Relaxed structures: Pbcn MgNb2O6(100) on P63/mmc WSe2(0001)

2 cells of MgNb2O6(100) on 6 of WSe2(0001), with [010] along [1-100]; the film is strained by +0.5% and −1.3% in the plane and +0.5% along its normal. The learned potential PET-MAD placed the film on the substrate, for up to three pairs of terminations. DFT then relaxed up to 6 Å on each side of the interface, with the rest of the substrate held and the rest of the film rigid, and the same atoms of each slab alone.

The interface (12 Mg, 24 Nb, 72 O, 48 Se and 24 W atoms), relaxed in r2SCAN+rVV10:
180
Lattice="0 5.7146 0 -9.8979 0 0 0 0 60.48" pbc="T T F"
Se -8.242 0.946 7.239
Se -4.942 0.946 7.239
Se -1.643 0.946 7.239
Se -9.892 3.803 7.239
Se -6.592 3.803 7.239
Se -3.293 3.803 7.239
W -9.894 1.898 8.903
W -6.595 1.898 8.903
W -3.296 1.898 8.903
W -8.245 4.755 8.903
W -4.945 4.755 8.903
W -1.646 4.755 8.903
Se -8.245 0.945 10.563
Se -4.945 0.945 10.563
Se -1.646 0.945 10.563
Se -9.894 3.803 10.563
Se -6.595 3.803 10.563
Se -3.296 3.803 10.563
Se -6.599 1.905 13.879
Se -3.299 1.905 13.879
Se 0 1.905 13.879
Se -8.248 4.762 13.879
Se -4.949 4.762 13.879
Se -1.65 4.762 13.879
W -8.248 0.952 15.545
W -4.949 0.952 15.545
W -1.65 0.952 15.545
W -6.599 3.81 15.545
W -3.299 3.81 15.545
W 0 3.81 15.545
Se -6.599 1.905 17.212
Se -3.299 1.905 17.212
Se 0 1.905 17.212
Se -8.248 4.762 17.212
Se -4.949 4.762 17.212
Se -1.65 4.762 17.212
Se -8.248 0.952 20.421
Se -4.949 0.952 20.421
Se -1.65 0.952 20.421
Se -6.599 3.81 20.421
Se -3.299 3.81 20.421
Se 0 3.81 20.421
W -6.599 1.905 22.087
W -3.299 1.905 22.087
W 0 1.905 22.087
W -8.248 4.762 22.087
W -4.949 4.762 22.087
W -1.65 4.762 22.087
Se -8.248 0.952 23.753
Se -4.949 0.952 23.753
Se -1.65 0.952 23.753
Se -6.599 3.81 23.753
Se -3.299 3.81 23.753
Se 0 3.81 23.753
Se -6.607 1.92 27.03
Se -3.312 1.923 27.019
Se -0.003 1.918 27.025
Se -8.255 4.779 27.028
Se -1.658 4.775 27.034
Se -4.958 4.781 27.062
W -8.252 0.969 28.701
W -4.954 1.005 28.71
W -1.665 0.983 28.689
W -9.896 3.82 28.689
W -6.632 3.807 28.702
W -3.291 3.796 28.704
Se -4.958 4.782 30.313
Se -1.649 4.793 30.342
Se -6.617 1.92 30.396
Se -3.294 1.916 30.4
Se -0.012 1.911 30.363
Se -8.261 4.782 30.374
Mg -0.388 4.351 32.848
Mg -5.278 4.3 32.905
O -4.547 2.641 33.339
O -9.501 2.725 33.372
O -7.061 4.014 33.418
O -2.129 3.978 33.474
O -1.78 0.949 33.71
O -6.752 0.965 33.731
O -9.25 5.68 33.693
O -4.294 5.661 33.731
Nb -5.223 1.56 34.599
Nb -0.269 1.591 34.59
Nb -7.679 5.138 34.675
Nb -2.709 5.144 34.709
O -8.539 1.186 35.831
O -3.584 1.182 35.844
O -6.064 5.452 35.863
O -1.101 5.466 35.876
O -6.091 2.638 35.996
O -1.143 2.641 35.996
O -8.571 4.008 36.004
O -3.625 4.006 36.012
Nb -7.688 2.25 37.215
Nb -2.74 2.252 37.221
Nb -5.215 4.369 37.241
Nb -0.261 4.365 37.243
O -9.301 2.718 38.147
O -4.352 2.718 38.147
O -6.825 3.914 38.147
O -1.877 3.914 38.147
O -6.911 1.105 38.374
O -1.962 1.105 38.374
O -9.383 5.526 38.376
O -4.434 5.526 38.376
Mg -5.22 1.407 39.499
Mg -0.271 1.407 39.499
Mg -7.693 5.224 39.499
Mg -2.744 5.224 39.499
O -8.481 1.103 40.624
O -3.532 1.103 40.624
O -6.008 5.532 40.627
O -1.059 5.532 40.627
O -6.089 2.722 40.846
O -1.14 2.722 40.846
O -8.564 3.911 40.846
O -3.615 3.911 40.846
Nb -7.691 2.253 41.766
Nb -2.742 2.253 41.766
Nb -5.216 4.382 41.768
Nb -0.267 4.382 41.768
O -9.323 2.618 42.972
O -4.374 2.618 42.972
O -6.847 4.015 42.973
O -1.898 4.015 42.973
O -6.848 1.158 43.139
O -1.899 1.158 43.139
O -9.322 5.475 43.139
O -4.373 5.475 43.139
Nb -5.219 1.525 44.345
Nb -0.27 1.525 44.345
Nb -7.69 5.111 44.345
Nb -2.741 5.111 44.345
O -8.563 1.057 45.263
O -3.614 1.057 45.263
O -6.088 5.58 45.265
O -1.139 5.58 45.265
O -6.005 2.676 45.488
O -1.056 2.676 45.488
O -8.477 3.963 45.489
O -3.528 3.963 45.489
Mg -7.694 2.369 46.613
Mg -2.745 2.369 46.613
Mg -5.218 4.266 46.614
Mg -0.269 4.266 46.614
O -9.38 2.668 47.737
O -4.431 2.668 47.737
O -6.906 3.963 47.74
O -1.957 3.963 47.74
O -6.826 1.058 47.965
O -1.877 1.058 47.965
O -9.302 5.574 47.966
O -4.353 5.574 47.966
Nb -5.215 1.522 48.891
Nb -0.266 1.522 48.891
Nb -7.686 5.126 48.87
Nb -2.737 5.126 48.87
O -8.566 1.137 50.118
O -3.617 1.137 50.118
O -6.093 5.485 50.118
O -1.144 5.485 50.118
O -6.063 2.597 50.268
O -1.114 2.597 50.268
O -8.53 4.05 50.252
O -3.581 4.05 50.252
Nb -5.202 4.344 51.439
Nb -0.253 4.344 51.439
Nb -7.699 2.213 51.509
Nb -2.75 2.213 51.509
O -9.238 2.803 52.357
O -4.289 2.803 52.357
O -6.793 3.83 52.406
O -1.844 3.83 52.406
O -9.567 5.448 52.736
O -4.618 5.448 52.736
O -7.045 1.128 52.77
O -2.096 1.128 52.77
Mg -7.777 5.198 53.193
Mg -2.828 5.198 53.193

The strained slab of Pbcn MgNb2O6(100) alone (12 Mg, 24 Nb and 72 O atoms), relaxed in r2SCAN+rVV10:
108
Lattice="0 5.7146 0 -9.8979 0 0 0 0 33.6" pbc="T T F"
Mg -5.268 4.245 6.645
Mg -0.318 4.245 6.644
O -9.477 2.613 7.094
O -4.528 2.613 7.094
O -7.064 4.046 7.116
O -2.114 4.046 7.115
O -6.771 0.986 7.52
O -1.822 0.986 7.52
O -9.265 5.627 7.461
O -4.315 5.627 7.46
Nb -5.211 1.536 8.354
Nb -0.262 1.536 8.354
Nb -7.657 5.133 8.426
Nb -2.708 5.132 8.426
O -8.528 1.144 9.598
O -3.579 1.143 9.598
O -6.045 5.426 9.609
O -1.096 5.426 9.609
O -6.078 2.622 9.742
O -1.129 2.622 9.742
O -8.556 3.981 9.74
O -3.607 3.981 9.74
Nb -7.671 2.23 10.962
Nb -2.722 2.23 10.962
Nb -5.191 4.344 10.988
Nb -0.243 4.344 10.988
O -9.283 2.698 11.891
O -4.334 2.698 11.891
O -6.808 3.894 11.891
O -1.859 3.894 11.891
O -6.893 1.085 12.118
O -1.944 1.085 12.118
O -9.365 5.506 12.119
O -4.416 5.506 12.119
Mg -5.202 1.387 13.242
Mg -0.253 1.387 13.242
Mg -7.675 5.204 13.243
Mg -2.726 5.204 13.243
O -8.463 1.083 14.368
O -3.514 1.083 14.368
O -5.99 5.512 14.37
O -1.041 5.512 14.37
O -6.071 2.702 14.59
O -1.122 2.702 14.59
O -8.546 3.891 14.589
O -3.598 3.891 14.589
Nb -7.673 2.234 15.509
Nb -2.724 2.234 15.509
Nb -5.198 4.362 15.512
Nb -0.249 4.362 15.512
O -9.305 2.599 16.716
O -4.356 2.599 16.716
O -6.829 3.995 16.717
O -1.88 3.995 16.717
O -6.83 1.139 16.883
O -1.881 1.139 16.883
O -9.305 5.455 16.883
O -4.356 5.455 16.883
Nb -5.201 1.505 18.088
Nb -0.252 1.505 18.088
Nb -7.672 5.091 18.088
Nb -2.723 5.091 18.088
O -8.546 1.037 19.006
O -3.596 1.037 19.006
O -6.07 5.56 19.009
O -1.121 5.56 19.009
O -5.987 2.656 19.232
O -1.038 2.656 19.232
O -8.459 3.943 19.233
O -3.51 3.943 19.233
Mg -7.676 2.349 20.356
Mg -2.727 2.349 20.356
Mg -5.2 4.246 20.357
Mg -0.252 4.246 20.357
O -9.362 2.648 21.481
O -4.413 2.648 21.481
O -6.888 3.944 21.483
O -1.94 3.944 21.483
O -6.808 1.038 21.709
O -1.859 1.038 21.709
O -9.284 5.554 21.709
O -4.335 5.554 21.709
Nb -5.197 1.502 22.635
Nb -0.248 1.502 22.635
Nb -7.668 5.106 22.614
Nb -2.72 5.106 22.614
O -8.548 1.117 23.862
O -3.599 1.117 23.862
O -6.075 5.465 23.861
O -1.126 5.465 23.861
O -6.045 2.577 24.012
O -1.097 2.577 24.012
O -8.512 4.03 23.996
O -3.563 4.03 23.996
Nb -5.184 4.324 25.182
Nb -0.235 4.324 25.182
Nb -7.681 2.194 25.252
Nb -2.732 2.194 25.252
O -9.22 2.783 26.1
O -4.271 2.783 26.1
O -6.775 3.81 26.149
O -1.826 3.81 26.149
O -7.028 1.108 26.514
O -2.079 1.108 26.514
O -9.55 5.428 26.48
O -4.601 5.428 26.48
Mg -7.759 5.178 26.936
Mg -2.81 5.178 26.936
